Relaxed structures from a DFT study of O at the coincidence interface of Mo(110) with Ti-terminated TiN(111)

They can include metastable forms and reference structures, such as a clean host or a free molecule. Learned potentials proposed many of the starting structures, and made any amorphous part.

A periodic cell (Mo84N39OTi52), relaxed in r2SCAN with the first 40 atoms held:
176
Lattice="7.2762 2.5725 0 -1.819 12.8626 0 1.4082 1.3979 23.1221" pbc="T T T"
N 3.259 3.461 18.85
N 6.189 3.461 18.849
N 0.016 13.747 18.849
N 1.681 6.017 18.855
N 4.643 6.024 18.851
N 7.595 6.029 18.851
N 3.031 8.578 18.867
N 5.992 8.583 18.862
N 7.358 11.148 18.868
N 1.496 11.155 18.86
N 4.421 11.15 18.865
N 2.935 13.741 18.851
N 5.852 13.734 18.855
Ti 1.846 2.611 20.042
Ti 4.768 2.605 20.049
Ti 3.209 5.189 20.025
Ti 6.176 5.189 20.032
Ti 1.546 7.737 20.031
Ti 4.521 7.745 20.024
Ti 7.502 7.755 20.022
Ti 2.92 10.304 20.05
Ti 5.861 10.306 20.041
Ti -0.001 10.304 20.053
Ti 1.472 12.885 20.053
Ti 4.369 12.88 20.054
Ti 5.852 15.462 20.052
Mo 3.229 3.897 22.427
Mo 5.931 3.897 22.409
Mo 2.426 6.517 22.389
Mo 5.132 6.501 22.402
Mo 7.82 6.482 22.423
Mo 1.534 9.121 22.399
Mo 4.26 9.118 22.399
Mo 6.982 9.105 22.392
Mo 0.562 11.66 22.371
Mo 3.323 11.675 22.378
Mo 6.073 11.687 22.39
Mo -0.437 14.193 22.389
Mo 2.311 14.204 22.375
Mo 5.072 14.217 22.37
Mo 0.958 1.248 1.491
Mo 0.06 3.83 1.519
Mo 2.78 3.826 1.513
Mo 5.506 3.825 1.5
Mo 1.9 6.401 1.504
Mo 4.619 6.401 1.517
Mo 0.985 8.98 1.47
Mo 3.719 8.978 1.478
Mo 6.45 8.975 1.49
Mo 0.056 11.548 1.464
Mo 2.79 11.551 1.464
Mo 5.526 11.553 1.466
Mo 1.869 14.112 1.48
Mo 4.599 14.116 1.471
Mo 1.886 2.548 3.714
Mo 4.609 2.545 3.712
Mo 0.977 5.12 3.717
Mo 3.707 5.121 3.719
Mo 6.436 5.118 3.719
Mo 0.072 7.694 3.702
Mo 2.797 7.696 3.708
Mo 5.524 7.696 3.715
Mo -0.84 10.264 3.692
Mo 1.891 10.266 3.693
Mo 4.621 10.267 3.698
Mo 0.972 12.838 3.699
Mo 3.705 12.838 3.692
Mo 5.518 15.41 3.705
Mo 0.984 1.269 5.948
Mo 0.067 3.839 5.948
Mo 5.526 3.843 5.949
Mo 1.89 6.412 5.943
Mo 4.619 6.409 5.944
Mo 0.982 8.984 5.927
Mo 3.714 8.984 5.934
Mo 6.441 8.982 5.937
Mo 0.075 11.562 5.928
Mo 2.802 11.56 5.922
Mo 5.531 11.556 5.92
Mo 1.896 14.137 5.934
Mo 4.625 14.133 5.932
Mo 2.796 3.84 5.952
Mo 2.8 7.694 8.141
Mo -0.819 10.285 8.139
Mo 1.906 10.276 8.131
Mo 4.627 10.273 8.132
Mo 3.739 12.864 8.134
Mo 1.893 2.554 8.177
Mo 4.63 2.564 8.173
Mo 0.972 5.121 8.175
Mo 3.704 5.12 8.18
Mo 6.437 5.125 8.184
Mo 0.072 7.705 8.154
Mo 5.522 7.698 8.166
Mo 1.006 12.852 8.154
Mo 5.531 15.435 8.153
Mo 0.968 8.913 10.347
Mo 0.058 11.637 10.292
Mo 2.894 11.587 10.313
Mo 1.021 1.277 10.398
Mo 2.775 3.823 10.402
Mo 5.543 3.836 10.402
Mo 1.832 6.369 10.38
Mo 4.559 6.364 10.388
Mo 7.303 6.38 10.395
Mo 3.694 8.928 10.384
Mo 6.384 8.937 10.387
Mo 5.544 11.573 10.369
Mo 1.959 14.182 10.374
Mo 4.688 14.155 10.377
O 1.471 11.13 11.751
Ti 1.813 2.592 12.729
Ti 4.705 2.593 12.729
Ti 0.347 5.171 12.735
Ti 3.276 5.175 12.729
Ti 6.186 5.173 12.725
Ti 4.676 7.742 12.749
Ti 1.398 12.897 12.7
Ti 5.77 15.457 12.737
Ti 1.704 7.723 12.768
Ti 0.007 10.276 12.79
Ti 3.032 10.254 12.767
Ti 5.999 10.301 12.767
Ti 4.362 12.863 12.763
N 3.259 1.744 13.941
N 1.777 4.324 13.918
N 4.699 4.32 13.923
N 7.614 4.316 13.929
N 0.222 6.893 13.922
N 3.182 6.896 13.917
N 6.125 6.898 13.916
N 1.569 9.452 13.941
N 4.544 9.454 13.937
N 0 12.021 13.934
N 2.94 12.019 13.934
N 4.352 14.59 13.938
N 5.883 12.01 13.961
Ti 3.222 3.459 15.128
Ti 6.149 3.455 15.127
Ti 1.703 6.036 15.137
Ti 4.639 6.038 15.131
Ti 7.572 6.035 15.13
Ti 3.096 8.597 15.149
Ti 6.033 8.609 15.135
Ti 1.521 11.168 15.149
Ti 4.47 11.162 15.149
Ti -0.022 13.744 15.129
Ti 2.907 13.749 15.13
Ti 5.835 13.734 15.141
Ti 0.13 8.591 15.155
N 1.792 2.598 16.387
N 4.72 2.598 16.392
N 3.199 5.169 16.386
N 6.137 5.168 16.384
N 1.63 7.737 16.393
N 4.584 7.734 16.392
N 7.532 7.736 16.387
N 0.064 10.309 16.403
N 3.004 10.306 16.404
N 5.955 10.306 16.404
N 1.475 12.885 16.394
N 4.401 12.881 16.4
N 5.826 15.458 16.393
Ti 1.749 4.309 17.65
Ti 3.12 6.872 17.644
Ti 6.076 6.877 17.646
Ti 4.5 9.436 17.647
Ti 7.449 9.437 17.646
Ti 4.692 4.312 17.653
Ti 7.631 4.313 17.654
Ti 1.56 9.435 17.654
Ti 0.047 12.02 17.655
Ti 2.973 12.016 17.652
Ti 5.904 12.013 17.654
Ti 1.468 14.6 17.655
Ti 4.399 14.597 17.654

A periodic cell (Mo84N39OTi52), relaxed in r2SCAN with the first 40 atoms held:
176
Lattice="7.2762 2.5725 0 -1.819 12.8626 0 1.4082 1.3979 23.1221" pbc="T T T"
N 3.259 3.461 18.85
N 6.189 3.461 18.849
N 0.016 13.747 18.849
N 1.681 6.017 18.855
N 4.643 6.024 18.851
N 7.595 6.029 18.851
N 3.031 8.578 18.867
N 5.992 8.583 18.862
N 7.358 11.148 18.868
N 1.496 11.155 18.86
N 4.421 11.15 18.865
N 2.935 13.741 18.851
N 5.852 13.734 18.855
Ti 1.846 2.611 20.042
Ti 4.768 2.605 20.049
Ti 3.209 5.189 20.025
Ti 6.176 5.189 20.032
Ti 1.546 7.737 20.031
Ti 4.521 7.745 20.024
Ti 7.502 7.755 20.022
Ti 2.92 10.304 20.05
Ti 5.861 10.306 20.041
Ti -0.001 10.304 20.053
Ti 1.472 12.885 20.053
Ti 4.369 12.88 20.054
Ti 5.852 15.462 20.052
Mo 3.229 3.897 22.427
Mo 5.931 3.897 22.409
Mo 2.426 6.517 22.389
Mo 5.132 6.501 22.402
Mo 7.82 6.482 22.423
Mo 1.534 9.121 22.399
Mo 4.26 9.118 22.399
Mo 6.982 9.105 22.392
Mo 0.562 11.66 22.371
Mo 3.323 11.675 22.378
Mo 6.073 11.687 22.39
Mo -0.437 14.193 22.389
Mo 2.311 14.204 22.375
Mo 5.072 14.217 22.37
Mo 0.944 1.247 1.489
Mo 0.045 3.826 1.52
Mo 2.765 3.826 1.511
Mo 5.49 3.822 1.5
Mo 1.883 6.4 1.505
Mo 4.602 6.402 1.516
Mo 0.971 8.979 1.47
Mo 3.704 8.976 1.478
Mo 6.436 8.974 1.49
Mo 0.042 11.545 1.465
Mo 2.777 11.55 1.464
Mo 5.512 11.552 1.465
Mo 1.854 14.11 1.48
Mo 4.586 14.114 1.47
Mo 1.857 2.543 3.716
Mo 4.584 2.546 3.709
Mo 0.949 5.123 3.716
Mo 3.68 5.119 3.719
Mo 6.409 5.12 3.716
Mo 0.044 7.694 3.704
Mo 2.768 7.696 3.711
Mo 5.496 7.694 3.714
Mo -0.865 10.264 3.692
Mo 1.866 10.265 3.696
Mo 4.595 10.265 3.698
Mo 0.946 12.836 3.696
Mo 3.679 12.835 3.693
Mo 5.492 15.409 3.703
Mo 0.946 1.273 5.937
Mo 0.028 3.84 5.949
Mo 2.754 3.844 5.946
Mo 5.489 3.842 5.948
Mo 1.853 6.41 5.941
Mo 4.575 6.412 5.944
Mo 0.944 8.985 5.933
Mo 3.673 8.982 5.935
Mo 6.4 8.983 5.941
Mo 0.036 11.557 5.926
Mo 2.762 11.554 5.923
Mo 5.489 11.556 5.927
Mo 1.856 14.131 5.935
Mo 4.585 14.132 5.93
Mo 4.563 2.574 8.146
Mo 0.026 7.697 8.136
Mo -0.869 10.278 8.138
Mo 1.853 10.274 8.139
Mo 4.579 10.279 8.15
Mo 0.956 12.861 8.145
Mo 3.675 12.856 8.141
Mo 1.847 2.56 8.175
Mo 0.924 5.121 8.176
Mo 3.655 5.126 8.18
Mo 6.387 5.126 8.175
Mo 2.745 7.702 8.159
Mo 5.47 7.697 8.17
Mo 5.5 15.424 8.156
Mo 5.481 11.511 10.345
Mo 0.108 11.582 10.345
Mo 4.526 14.222 10.272
Mo 0.973 1.303 10.381
Mo 2.733 3.824 10.398
Mo 5.484 3.844 10.395
Mo 1.775 6.363 10.384
Mo 4.509 6.375 10.388
Mo 7.25 6.384 10.395
Mo 0.923 8.947 10.391
Mo 6.33 8.949 10.381
Mo 3.611 8.952 10.396
Mo 2.78 11.582 10.357
Mo 1.889 14.147 10.384
O 5.872 13.662 11.734
Ti 1.806 2.59 12.726
Ti 4.69 2.592 12.73
Ti 0.357 5.169 12.732
Ti 3.279 5.17 12.724
Ti 6.189 5.161 12.727
Ti 4.691 7.738 12.743
Ti 5.779 15.452 12.698
Ti 1.731 7.732 12.76
Ti 0.104 10.239 12.791
Ti 3.047 10.291 12.769
Ti 6.029 10.281 12.775
Ti 4.354 12.848 12.769
Ti 1.444 12.86 12.755
N 3.258 1.727 13.934
N 1.782 4.318 13.918
N 4.702 4.315 13.923
N 7.623 4.31 13.933
N 0.244 6.888 13.921
N 3.196 6.893 13.917
N 6.131 6.893 13.915
N 4.555 9.456 13.929
N 0.022 12.012 13.94
N 5.91 12.014 13.944
N 4.363 14.588 13.925
N 1.61 9.442 13.953
N 2.958 12.005 13.958
Ti 3.229 3.454 15.126
Ti 6.154 3.451 15.125
Ti 1.71 6.033 15.134
Ti 4.647 6.031 15.131
Ti 7.576 6.028 15.127
Ti 3.099 8.602 15.141
Ti 6.048 8.601 15.141
Ti -0.014 13.747 15.128
Ti 2.913 13.732 15.134
Ti 5.867 13.734 15.148
Ti 0.161 8.585 15.157
Ti 1.54 11.159 15.151
Ti 4.473 11.158 15.152
N 1.796 2.595 16.388
N 4.724 2.594 16.388
N 3.204 5.163 16.383
N 6.141 5.165 16.384
N 1.643 7.729 16.399
N 4.591 7.731 16.39
N 7.537 7.735 16.386
N 0.072 10.304 16.405
N 3.019 10.304 16.407
N 5.964 10.306 16.398
N 1.479 12.881 16.398
N 4.412 12.88 16.401
N 5.83 15.456 16.391
Ti 1.75 4.308 17.649
Ti 3.127 6.87 17.645
Ti 6.079 6.876 17.646
Ti 4.507 9.433 17.649
Ti 7.449 9.438 17.646
Ti 4.695 4.31 17.65
Ti 7.633 4.31 17.653
Ti 1.563 9.435 17.651
Ti 0.05 12.019 17.654
Ti 2.978 12.016 17.654
Ti 5.906 12.009 17.655
Ti 1.473 14.6 17.654
Ti 4.399 14.597 17.656

A periodic cell (Mo84N39OTi52), relaxed in r2SCAN with the first 40 atoms held:
176
Lattice="7.2762 2.5725 0 -1.819 12.8626 0 1.4082 1.3979 23.1221" pbc="T T T"
N 3.259 3.461 18.85
N 6.189 3.461 18.849
N 0.016 13.747 18.849
N 1.681 6.017 18.855
N 4.643 6.024 18.851
N 7.595 6.029 18.851
N 3.031 8.578 18.867
N 5.992 8.583 18.862
N 7.358 11.148 18.868
N 1.496 11.155 18.86
N 4.421 11.15 18.865
N 2.935 13.741 18.851
N 5.852 13.734 18.855
Ti 1.846 2.611 20.042
Ti 4.768 2.605 20.049
Ti 3.209 5.189 20.025
Ti 6.176 5.189 20.032
Ti 1.546 7.737 20.031
Ti 4.521 7.745 20.024
Ti 7.502 7.755 20.022
Ti 2.92 10.304 20.05
Ti 5.861 10.306 20.041
Ti -0.001 10.304 20.053
Ti 1.472 12.885 20.053
Ti 4.369 12.88 20.054
Ti 5.852 15.462 20.052
Mo 3.229 3.897 22.427
Mo 5.931 3.897 22.409
Mo 2.426 6.517 22.389
Mo 5.132 6.501 22.402
Mo 7.82 6.482 22.423
Mo 1.534 9.121 22.399
Mo 4.26 9.118 22.399
Mo 6.982 9.105 22.392
Mo 0.562 11.66 22.371
Mo 3.323 11.675 22.378
Mo 6.073 11.687 22.39
Mo -0.437 14.193 22.389
Mo 2.311 14.204 22.375
Mo 5.072 14.217 22.37
Mo 0.972 1.25 1.491
Mo 0.075 3.829 1.519
Mo 2.794 3.828 1.512
Mo 5.519 3.824 1.502
Mo 1.913 6.402 1.505
Mo 4.634 6.402 1.516
Mo 0.998 8.981 1.47
Mo 3.732 8.979 1.477
Mo 6.464 8.976 1.489
Mo 0.067 11.549 1.465
Mo 2.802 11.553 1.463
Mo 5.538 11.554 1.466
Mo 1.882 14.113 1.48
Mo 4.612 14.117 1.47
Mo 1.911 2.545 3.717
Mo 4.635 2.548 3.71
Mo 1.003 5.122 3.717
Mo 3.734 5.118 3.719
Mo 6.461 5.119 3.72
Mo 0.096 7.696 3.702
Mo 2.823 7.695 3.705
Mo 5.55 7.695 3.712
Mo -0.815 10.267 3.689
Mo 1.916 10.266 3.692
Mo 4.644 10.267 3.696
Mo 0.996 12.839 3.701
Mo 3.728 12.839 3.695
Mo 5.541 15.409 3.707
Mo 1.02 1.27 5.949
Mo 0.109 3.836 5.947
Mo 1.931 6.408 5.938
Mo 4.655 6.411 5.946
Mo 1.022 8.984 5.919
Mo 3.749 8.984 5.928
Mo 6.481 8.983 5.934
Mo 0.115 11.563 5.929
Mo 2.84 11.563 5.927
Mo 5.568 11.562 5.919
Mo 1.933 14.132 5.945
Mo 4.662 14.138 5.93
Mo 2.833 3.839 5.951
Mo 5.563 3.84 5.953
Mo 0.127 7.699 8.126
Mo 5.574 7.692 8.147
Mo -0.755 10.296 8.121
Mo 1.962 10.286 8.139
Mo 4.681 10.276 8.127
Mo 1.942 2.552 8.186
Mo 4.673 2.556 8.177
Mo 1.024 5.121 8.171
Mo 3.75 5.118 8.179
Mo 6.483 5.12 8.182
Mo 2.844 7.704 8.158
Mo 1.04 12.862 8.157
Mo 3.785 12.853 8.151
Mo 5.591 15.431 8.17
Mo 2.861 11.626 10.313
Mo 5.688 11.592 10.284
Mo 1.076 1.276 10.404
Mo 2.826 3.816 10.402
Mo 5.58 3.835 10.406
Mo 1.885 6.359 10.38
Mo 4.614 6.37 10.382
Mo 7.349 6.371 10.394
Mo 3.744 8.903 10.351
Mo 6.472 8.913 10.371
Mo 1.042 8.993 10.38
Mo 0.205 11.592 10.367
Mo 2.014 14.146 10.398
Mo 4.759 14.197 10.363
O 4.347 11.158 11.76
Ti 1.81 2.602 12.726
Ti 4.708 2.594 12.731
Ti 0.332 5.177 12.739
Ti 3.267 5.176 12.731
Ti 6.184 5.178 12.728
Ti 5.961 10.27 12.745
Ti 1.395 12.886 12.744
Ti 4.298 12.909 12.703
Ti 5.784 15.457 12.732
Ti 1.669 7.738 12.763
Ti 4.647 7.734 12.759
Ti 0.011 10.292 12.77
Ti 2.939 10.276 12.812
N 3.248 1.744 13.934
N 1.769 4.328 13.917
N 4.692 4.325 13.922
N 7.611 4.319 13.927
N 0.2 6.893 13.922
N 3.159 6.899 13.918
N 6.111 6.901 13.916
N 4.503 9.46 13.937
N -0.011 12.019 13.941
N 2.915 12.027 13.942
N 5.86 12.026 13.926
N 4.351 14.61 13.947
N 1.532 9.441 13.963
Ti 3.217 3.464 15.13
Ti 6.141 3.461 15.128
Ti 1.687 6.041 15.13
Ti 4.63 6.04 15.134
Ti 7.564 6.04 15.13
Ti 0.122 8.593 15.147
Ti 6.027 8.606 15.142
Ti 1.482 11.165 15.148
Ti -0.029 13.745 15.129
Ti 2.897 13.745 15.133
Ti 5.828 13.749 15.131
Ti 3.061 8.596 15.157
Ti 4.449 11.174 15.15
N 1.787 2.599 16.386
N 4.714 2.601 16.39
N 3.192 5.168 16.385
N 6.131 5.173 16.386
N 1.617 7.735 16.4
N 4.572 7.74 16.389
N 7.523 7.739 16.387
N 0.049 10.308 16.402
N 2.994 10.31 16.404
N 5.938 10.307 16.4
N 1.469 12.886 16.397
N 4.396 12.886 16.398
N 5.821 15.462 16.395
Ti 1.746 4.31 17.65
Ti 3.119 6.871 17.644
Ti 6.069 6.879 17.645
Ti 7.441 9.44 17.642
Ti 4.692 4.313 17.653
Ti 7.629 4.315 17.656
Ti 1.557 9.438 17.653
Ti 4.496 9.435 17.652
Ti 0.045 12.02 17.653
Ti 2.97 12.016 17.655
Ti 5.898 12.013 17.65
Ti 1.466 14.602 17.655
Ti 4.394 14.597 17.654

A periodic cell (Mo84N39OTi52), relaxed in r2SCAN with the first 40 atoms held:
176
Lattice="7.2762 2.5725 0 -1.819 12.8626 0 1.4082 1.3979 23.1221" pbc="T T T"
N 3.259 3.461 18.85
N 6.189 3.461 18.849
N 0.016 13.747 18.849
N 1.681 6.017 18.855
N 4.643 6.024 18.851
N 7.595 6.029 18.851
N 3.031 8.578 18.867
N 5.992 8.583 18.862
N 7.358 11.148 18.868
N 1.496 11.155 18.86
N 4.421 11.15 18.865
N 2.935 13.741 18.851
N 5.852 13.734 18.855
Ti 1.846 2.611 20.042
Ti 4.768 2.605 20.049
Ti 3.209 5.189 20.025
Ti 6.176 5.189 20.032
Ti 1.546 7.737 20.031
Ti 4.521 7.745 20.024
Ti 7.502 7.755 20.022
Ti 2.92 10.304 20.05
Ti 5.861 10.306 20.041
Ti -0.001 10.304 20.053
Ti 1.472 12.885 20.053
Ti 4.369 12.88 20.054
Ti 5.852 15.462 20.052
Mo 3.229 3.897 22.427
Mo 5.931 3.897 22.409
Mo 2.426 6.517 22.389
Mo 5.132 6.501 22.402
Mo 7.82 6.482 22.423
Mo 1.534 9.121 22.399
Mo 4.26 9.118 22.399
Mo 6.982 9.105 22.392
Mo 0.562 11.66 22.371
Mo 3.323 11.675 22.378
Mo 6.073 11.687 22.39
Mo -0.437 14.193 22.389
Mo 2.311 14.204 22.375
Mo 5.072 14.217 22.37
Mo 0.936 1.25 1.492
Mo 0.037 3.832 1.518
Mo 2.757 3.828 1.512
Mo 5.482 3.825 1.499
Mo 1.875 6.405 1.504
Mo 4.596 6.403 1.518
Mo 0.963 8.982 1.471
Mo 3.697 8.98 1.478
Mo 6.427 8.978 1.49
Mo 0.036 11.549 1.465
Mo 2.77 11.553 1.463
Mo 5.505 11.555 1.464
Mo 1.848 14.113 1.48
Mo 4.579 14.117 1.472
Mo 1.844 2.553 3.713
Mo 4.57 2.552 3.708
Mo 0.934 5.13 3.716
Mo 3.666 5.129 3.715
Mo 6.392 5.124 3.718
Mo 0.027 7.703 3.706
Mo 2.754 7.702 3.709
Mo 5.479 7.705 3.711
Mo -0.879 10.271 3.696
Mo 1.852 10.271 3.696
Mo 4.579 10.274 3.701
Mo 0.934 12.841 3.698
Mo 3.666 12.842 3.694
Mo 5.478 15.414 3.701
Mo 0.922 1.277 5.939
Mo -0.001 3.857 5.939
Mo 2.734 3.854 5.946
Mo 5.469 3.856 5.94
Mo 1.826 6.424 5.94
Mo 4.553 6.425 5.945
Mo 0.922 8.995 5.933
Mo 3.651 8.995 5.939
Mo 6.379 8.996 5.94
Mo 0.013 11.563 5.928
Mo 2.739 11.567 5.929
Mo 5.468 11.569 5.934
Mo 1.834 14.141 5.932
Mo 4.565 14.138 5.932
Mo 1.791 2.59 8.136
Mo -0.009 7.718 8.149
Mo 1.833 10.292 8.15
Mo 4.547 10.288 8.139
Mo 0.915 12.866 8.145
Mo 3.651 12.866 8.145
Mo 6.379 12.859 8.149
Mo 4.557 2.574 8.157
Mo 0.891 5.143 8.173
Mo 3.623 5.14 8.17
Mo 6.358 5.141 8.174
Mo 2.714 7.716 8.162
Mo 5.44 7.71 8.171
Mo 5.468 15.441 8.157
Mo 0.043 11.602 10.349
Mo 1.725 14.255 10.252
Mo 0.917 1.287 10.388
Mo 2.682 3.852 10.389
Mo 5.455 3.863 10.386
Mo 1.743 6.384 10.382
Mo 4.474 6.385 10.386
Mo 7.217 6.394 10.391
Mo 0.877 8.991 10.401
Mo 3.579 8.979 10.388
Mo 6.296 8.951 10.386
Mo 2.76 11.587 10.368
Mo 5.472 11.555 10.388
Mo 4.625 14.159 10.378
O 3.006 13.568 11.678
Ti 1.797 2.591 12.722
Ti 4.712 2.568 12.693
Ti 0.366 5.168 12.725
Ti 3.289 5.16 12.724
Ti 6.186 5.16 12.721
Ti 4.705 7.737 12.74
Ti 5.812 15.434 12.745
Ti 1.748 7.733 12.753
Ti 0.092 10.286 12.77
Ti 3.072 10.266 12.78
Ti 6.051 10.293 12.77
Ti 1.433 12.849 12.752
Ti 4.463 12.802 12.821
N 3.275 1.721 13.914
N 1.789 4.314 13.916
N 4.712 4.301 13.918
N 7.624 4.301 13.928
N 0.259 6.888 13.919
N 3.204 6.89 13.912
N 6.14 6.889 13.912
N 1.608 9.449 13.939
N 4.575 9.452 13.931
N 2.98 12.004 13.948
N 4.383 14.578 13.941
N 0.037 12.002 13.954
N 5.954 12.001 13.971
Ti 3.235 3.448 15.12
Ti 6.161 3.454 15.125
Ti 1.72 6.027 15.133
Ti 4.651 6.024 15.126
Ti 7.584 6.026 15.124
Ti 0.163 8.594 15.146
Ti 3.114 8.592 15.144
Ti 6.054 8.599 15.137
Ti 1.541 11.154 15.15
Ti -0.006 13.731 15.127
Ti 2.94 13.728 15.148
Ti 4.5 11.146 15.165
Ti 5.889 13.732 15.152
N 1.801 2.592 16.384
N 4.728 2.592 16.386
N 3.209 5.159 16.381
N 6.146 5.163 16.383
N 1.649 7.727 16.396
N 4.596 7.729 16.388
N 7.543 7.731 16.384
N 0.086 10.303 16.409
N 3.024 10.302 16.403
N 5.978 10.297 16.406
N 1.488 12.88 16.398
N 4.421 12.876 16.407
N 5.835 15.454 16.394
Ti 1.752 4.306 17.645
Ti 4.696 4.308 17.649
Ti 3.129 6.868 17.645
Ti 6.079 6.873 17.644
Ti 4.507 9.433 17.649
Ti 7.457 9.435 17.647
Ti 7.638 4.311 17.652
Ti 1.571 9.432 17.651
Ti 0.054 12.02 17.656
Ti 2.979 12.013 17.658
Ti 5.908 12.009 17.655
Ti 1.473 14.601 17.656
Ti 4.402 14.596 17.657

A periodic cell (Mo84N39OTi52), relaxed in r2SCAN with the first 40 atoms held:
176
Lattice="7.2762 2.5725 0 -1.819 12.8626 0 1.4082 1.3979 23.1221" pbc="T T T"
N 3.259 3.461 18.85
N 6.189 3.461 18.849
N 0.016 13.747 18.849
N 1.681 6.017 18.855
N 4.643 6.024 18.851
N 7.595 6.029 18.851
N 3.031 8.578 18.867
N 5.992 8.583 18.862
N 7.358 11.148 18.868
N 1.496 11.155 18.86
N 4.421 11.15 18.865
N 2.935 13.741 18.851
N 5.852 13.734 18.855
Ti 1.846 2.611 20.042
Ti 4.768 2.605 20.049
Ti 3.209 5.189 20.025
Ti 6.176 5.189 20.032
Ti 1.546 7.737 20.031
Ti 4.521 7.745 20.024
Ti 7.502 7.755 20.022
Ti 2.92 10.304 20.05
Ti 5.861 10.306 20.041
Ti -0.001 10.304 20.053
Ti 1.472 12.885 20.053
Ti 4.369 12.88 20.054
Ti 5.852 15.462 20.052
Mo 3.229 3.897 22.427
Mo 5.931 3.897 22.409
Mo 2.426 6.517 22.389
Mo 5.132 6.501 22.402
Mo 7.82 6.482 22.423
Mo 1.534 9.121 22.399
Mo 4.26 9.118 22.399
Mo 6.982 9.105 22.392
Mo 0.562 11.66 22.371
Mo 3.323 11.675 22.378
Mo 6.073 11.687 22.39
Mo -0.437 14.193 22.389
Mo 2.311 14.204 22.375
Mo 5.072 14.217 22.37
Mo 0.985 1.251 1.492
Mo 0.091 3.832 1.518
Mo 2.809 3.829 1.512
Mo 5.533 3.828 1.5
Mo -0.799 6.407 1.488
Mo 1.927 6.405 1.503
Mo 4.648 6.405 1.516
Mo 1.01 8.983 1.47
Mo 3.746 8.981 1.477
Mo 0.08 11.552 1.464
Mo 2.814 11.556 1.464
Mo 5.55 11.558 1.465
Mo 1.896 14.115 1.481
Mo 4.625 14.12 1.471
Mo 1.936 2.548 3.717
Mo 4.661 2.548 3.712
Mo 1.029 5.124 3.714
Mo 3.76 5.122 3.718
Mo 6.488 5.119 3.719
Mo 0.12 7.699 3.699
Mo 2.848 7.699 3.705
Mo 5.576 7.697 3.708
Mo -0.791 10.27 3.692
Mo 1.941 10.271 3.688
Mo 4.67 10.271 3.694
Mo 1.019 12.84 3.702
Mo 3.753 12.842 3.696
Mo 5.567 15.414 3.705
Mo 0.145 3.842 5.947
Mo 2.876 3.839 5.948
Mo 1.973 6.413 5.934
Mo 4.699 6.41 5.938
Mo 1.059 8.994 5.918
Mo 3.793 8.988 5.919
Mo 6.517 8.987 5.93
Mo 0.151 11.571 5.926
Mo 2.882 11.57 5.925
Mo 5.607 11.568 5.926
Mo 1.971 14.136 5.946
Mo 4.701 14.137 5.941
Mo 1.056 1.27 5.951
Mo 5.601 3.841 5.951
Mo 0.183 7.708 8.124
Mo 2.908 7.701 8.122
Mo -0.71 10.284 8.147
Mo 2.027 10.303 8.108
Mo 4.744 10.291 8.139
Mo 1.987 2.551 8.182
Mo 4.723 2.556 8.186
Mo 1.077 5.12 8.152
Mo 3.806 5.12 8.172
Mo 6.53 5.12 8.181
Mo 5.623 7.706 8.163
Mo 1.094 12.865 8.164
Mo 3.825 12.865 8.158
Mo 5.633 15.424 8.175
Mo 1.216 9.028 10.256
Mo 5.659 11.619 10.335
Mo 1.109 1.276 10.407
Mo 2.87 3.81 10.399
Mo 5.629 3.828 10.406
Mo 1.982 6.335 10.358
Mo 4.671 6.364 10.377
Mo 7.404 6.377 10.386
Mo 6.532 8.903 10.352
Mo 3.831 8.992 10.385
Mo 0.277 11.64 10.35
Mo 2.993 11.602 10.357
Mo 2.064 14.152 10.403
Mo 4.819 14.154 10.395
O -0.055 8.609 11.763
Ti 1.809 2.608 12.727
Ti 4.706 2.604 12.727
Ti 0.304 5.169 12.749
Ti 3.253 5.183 12.73
Ti 6.176 5.179 12.727
Ti 1.614 7.712 12.726
Ti -0.07 10.347 12.708
Ti 1.407 12.887 12.735
Ti 5.783 15.459 12.732
Ti 4.609 7.744 12.759
Ti 2.942 10.297 12.774
Ti 5.87 10.278 12.834
Ti 4.301 12.888 12.753
N 3.244 1.746 13.93
N 1.756 4.332 13.915
N 4.684 4.329 13.918
N 7.603 4.325 13.925
N 0.16 6.895 13.933
N 3.127 6.902 13.911
N 6.088 6.904 13.916
N 1.507 9.46 13.919
N 2.904 12.021 13.944
N 5.832 12.035 13.949
N 4.339 14.608 13.938
N 4.457 9.444 13.965
N -0.013 12.041 13.95
Ti 3.208 3.469 15.128
Ti 6.133 3.465 15.129
Ti 1.679 6.04 15.135
Ti 4.613 6.043 15.125
Ti 7.553 6.042 15.131
Ti 3.05 8.597 15.145
Ti 1.475 11.178 15.133
Ti 2.887 13.746 15.13
Ti 5.817 13.748 15.137
Ti -0.038 13.751 15.128
Ti 0.101 8.609 15.15
Ti 5.991 8.6 15.159
Ti 4.407 11.169 15.156
N 1.781 2.605 16.387
N 4.709 2.601 16.388
N 3.181 5.171 16.383
N 6.123 5.172 16.383
N 1.598 7.736 16.396
N 4.555 7.736 16.396
N 7.512 7.743 16.385
N 0.044 10.314 16.4
N 2.977 10.308 16.403
N 5.928 10.312 16.404
N 1.463 12.889 16.399
N 4.389 12.886 16.401
N 5.814 15.465 16.394
Ti 1.739 4.312 17.648
Ti 3.111 6.873 17.64
Ti 6.067 6.877 17.644
Ti 1.55 9.438 17.649
Ti 7.438 9.439 17.65
Ti 4.687 4.315 17.652
Ti 7.628 4.315 17.656
Ti 4.491 9.437 17.652
Ti 0.04 12.021 17.653
Ti 2.966 12.017 17.653
Ti 5.894 12.013 17.655
Ti 1.463 14.605 17.657
Ti 4.391 14.599 17.654
